Relaxed structures: P-3m1 MgI2(0001) on P-3m1 Ge2Sb2Te5(0001)

7 cells of MgI2(0001) on 7 of Ge2Sb2Te5(0001), with [5-1-40] along [5-4-10]; the film is strained by +2.1% and +2.1% in the plane and −1.0% along its normal. The learned potential PET-MAD placed the film on the substrate, for up to three pairs of terminations. DFT then relaxed up to 6 Å on each side of the interface, with the rest of the substrate held and the rest of the film rigid, and the same atoms of each slab alone.

The interface (28 Ge, 42 I, 21 Mg, 28 Sb and 70 Te atoms), relaxed in r2SCAN+rVV10:
189
Lattice="-2.1216 11.0243 0 -8.4865 -7.3495 0 0 0 67.2" pbc="T T F"
Te -8.483 -2.448 7.573
Te -4.24 -2.448 7.573
Te -6.362 1.227 7.573
Te -2.118 1.227 7.573
Te -8.483 4.902 7.573
Te -4.24 4.902 7.573
Te -2.118 8.577 7.573
Sb -8.481 -7.346 9.279
Sb -6.359 -3.671 9.279
Sb -8.481 0.004 9.279
Sb -4.238 0.004 9.279
Sb -6.359 3.679 9.279
Sb -2.116 3.679 9.279
Sb -4.238 7.353 9.279
Te -8.485 -4.897 11.295
Te -6.363 -1.223 11.295
Te -2.12 -1.223 11.295
Te -8.485 2.452 11.295
Te -4.241 2.452 11.295
Te -6.363 6.127 11.295
Te -2.12 6.127 11.295
Ge -8.486 -2.45 12.954
Ge -4.243 -2.45 12.954
Ge -6.365 1.225 12.954
Ge -2.122 1.225 12.954
Ge -8.486 4.9 12.954
Ge -4.243 4.9 12.954
Ge -2.122 8.575 12.954
Te -6.365 -3.675 14.673
Te -8.486 0 14.673
Te -4.243 0 14.673
Te 0 0 14.673
Te -6.365 3.675 14.673
Te -2.122 3.675 14.673
Te -4.243 7.349 14.673
Ge -8.486 -4.9 16.392
Ge -6.365 -1.225 16.392
Ge -2.122 -1.225 16.392
Ge -8.486 2.45 16.392
Ge -4.243 2.45 16.392
Ge -6.365 6.125 16.392
Ge -2.122 6.125 16.392
Te -8.486 -2.45 18.051
Te -4.243 -2.45 18.051
Te -6.365 1.225 18.051
Te -2.122 1.225 18.051
Te -8.486 4.9 18.051
Te -4.243 4.9 18.051
Te -2.122 8.575 18.051
Sb -6.365 -3.675 20.081
Sb -8.486 0 20.081
Sb -4.243 0 20.081
Sb 0 0 20.081
Sb -6.365 3.675 20.081
Sb -2.122 3.675 20.081
Sb -4.243 7.349 20.081
Te -8.486 -4.9 21.783
Te -6.365 -1.225 21.783
Te -2.122 -1.225 21.783
Te -8.486 2.45 21.783
Te -4.243 2.45 21.783
Te -6.365 6.125 21.783
Te -2.122 6.125 21.783
Te -8.486 -2.45 24.893
Te -4.243 -2.45 24.893
Te -6.365 1.225 24.893
Te -2.122 1.225 24.893
Te -8.486 4.9 24.893
Te -4.243 4.9 24.893
Te -2.122 8.575 24.893
Sb -6.365 -3.675 26.596
Sb -8.486 0 26.596
Sb -4.243 0 26.596
Sb 0 0 26.596
Sb -6.365 3.675 26.596
Sb -2.122 3.675 26.596
Sb -4.243 7.349 26.596
Te -8.486 -4.9 28.625
Te -6.365 -1.225 28.625
Te -2.122 -1.225 28.625
Te -8.486 2.45 28.625
Te -4.243 2.45 28.625
Te -6.365 6.125 28.625
Te -2.122 6.125 28.625
Ge -8.486 -2.45 30.285
Ge -4.243 -2.45 30.285
Ge -6.365 1.225 30.285
Ge -2.122 1.225 30.285
Ge -8.486 4.9 30.285
Ge -4.243 4.9 30.285
Ge -2.122 8.575 30.285
Te -6.365 -3.675 32.004
Te -8.486 0 32.004
Te -4.243 0 32.004
Te 0 0 32.004
Te -6.365 3.675 32.004
Te -2.122 3.675 32.004
Te -4.243 7.349 32.004
Ge -8.486 -4.9 33.722
Ge -6.365 -1.225 33.722
Ge -2.122 -1.225 33.722
Ge -8.486 2.45 33.722
Ge -4.243 2.45 33.722
Ge -6.365 6.125 33.722
Ge -2.122 6.125 33.722
Te -4.249 -2.46 35.391
Te -8.48 -2.445 35.389
Te -6.371 1.231 35.389
Te -2.129 1.224 35.391
Te -8.498 4.902 35.398
Te -4.242 4.892 35.386
Te -2.132 8.575 35.377
Sb -6.367 -3.679 37.416
Sb -8.495 0.004 37.41
Sb -4.25 -0.007 37.381
Sb -6.369 3.683 37.394
Sb -2.113 3.675 37.396
Sb -4.245 7.345 37.416
Sb -2.124 11.02 37.411
Te -8.491 -4.919 39.115
Te -6.396 -1.205 39.1
Te -2.148 -1.243 39.102
Te -8.49 2.468 39.109
Te -4.234 2.45 39.063
Te -6.358 6.135 39.121
Te -2.117 6.125 39.119
I -9.169 -3.332 42.818
I -5.184 -1.78 42.839
I -1.263 -0.174 42.836
I -8.546 0.825 42.821
I -7.954 5.038 42.809
I -4.013 6.629 42.807
I -4.626 2.42 42.892
Mg -8.244 -5.615 44.456
Mg -7.638 -1.429 44.46
Mg -3.692 0.145 44.5
Mg -7.052 2.771 44.481
Mg -3.095 4.364 44.478
Mg -6.425 6.967 44.452
Mg -2.488 8.547 44.451
I -6.731 -3.703 46.092
I -2.778 -2.13 46.107
I -6.135 0.485 46.118
I -2.174 2.085 46.114
I -9.461 3.119 46.101
I -5.529 4.713 46.107
I -1.583 6.28 46.102
I -9.158 -3.349 49.62
I -5.217 -1.774 49.62
I -1.277 -0.199 49.62
I -8.551 0.851 49.62
I -4.611 2.426 49.62
I -7.945 5.05 49.62
I -4.005 6.625 49.62
Mg -8.248 -5.623 51.258
Mg -7.641 -1.423 51.258
Mg -3.701 0.151 51.258
Mg -7.035 2.776 51.258
Mg -3.095 4.351 51.258
Mg -6.429 6.976 51.258
Mg -2.489 8.551 51.258
I -6.734 -3.699 52.895
I -2.793 -2.124 52.895
I -6.127 0.501 52.895
I -2.187 2.076 52.895
I -9.461 3.126 52.895
I -5.521 4.701 52.895
I -1.581 6.276 52.895
I -9.163 -3.354 56.413
I -5.223 -1.779 56.413
I -1.283 -0.204 56.413
I -8.557 0.846 56.413
I -4.617 2.421 56.413
I -7.951 5.046 56.413
I -4.011 6.621 56.413
Mg -8.253 -5.629 58.045
Mg -7.647 -1.429 58.045
Mg -3.707 0.146 58.045
Mg -7.041 2.771 58.045
Mg -3.101 4.346 58.045
Mg -6.435 6.97 58.045
Mg -2.494 8.545 58.045
I -6.737 -3.703 59.67
I -2.797 -2.128 59.67
I -6.131 0.497 59.67
I -2.191 2.072 59.67
I -9.465 3.121 59.67
I -5.525 4.696 59.67
I -1.585 6.271 59.67

The strained slab of P-3m1 MgI2(0001) alone (42 I and 21 Mg atoms), relaxed in r2SCAN+rVV10:
63
Lattice="-2.1216 11.0243 0 -8.4865 -7.3495 0 0 0 30.24" pbc="T T F"
I -9.16 -3.351 6.71
I -5.218 -1.776 6.711
I -1.281 -0.198 6.71
I -8.552 0.853 6.711
I -4.616 2.427 6.709
I -7.948 5.049 6.709
I -4.008 6.626 6.709
Mg -8.249 -5.624 8.338
Mg -7.643 -1.424 8.337
Mg -3.705 0.152 8.337
Mg -7.038 2.776 8.338
Mg -3.098 4.351 8.335
Mg -6.431 6.974 8.337
Mg -2.492 8.551 8.335
I -6.734 -3.701 9.972
I -2.796 -2.125 9.968
I -6.13 0.499 9.971
I -2.19 2.076 9.97
I -9.464 3.122 9.972
I -5.52 4.696 9.971
I -1.583 6.275 9.968
I -9.159 -3.348 13.482
I -5.219 -1.773 13.482
I -1.279 -0.199 13.482
I -8.553 0.852 13.482
I -4.612 2.426 13.482
I -7.946 5.051 13.482
I -4.006 6.626 13.482
Mg -8.249 -5.622 15.119
Mg -7.643 -1.423 15.119
Mg -3.703 0.152 15.119
Mg -7.037 2.777 15.119
Mg -3.097 4.352 15.119
Mg -6.431 6.977 15.119
Mg -2.49 8.552 15.119
I -6.735 -3.698 16.757
I -2.795 -2.123 16.757
I -6.129 0.502 16.757
I -2.189 2.077 16.757
I -9.463 3.127 16.757
I -5.523 4.702 16.757
I -1.582 6.277 16.757
I -9.164 -3.353 20.275
I -5.224 -1.778 20.275
I -1.284 -0.203 20.275
I -8.558 0.847 20.275
I -4.618 2.422 20.275
I -7.952 5.046 20.275
I -4.012 6.621 20.275
Mg -8.255 -5.628 21.906
Mg -7.648 -1.428 21.906
Mg -3.708 0.147 21.906
Mg -7.042 2.771 21.906
Mg -3.102 4.346 21.906
Mg -6.436 6.971 21.906
Mg -2.496 8.546 21.906
I -6.739 -3.702 23.531
I -2.799 -2.127 23.531
I -6.133 0.498 23.531
I -2.192 2.072 23.531
I -9.467 3.122 23.531
I -5.527 4.697 23.531
I -1.586 6.272 23.531
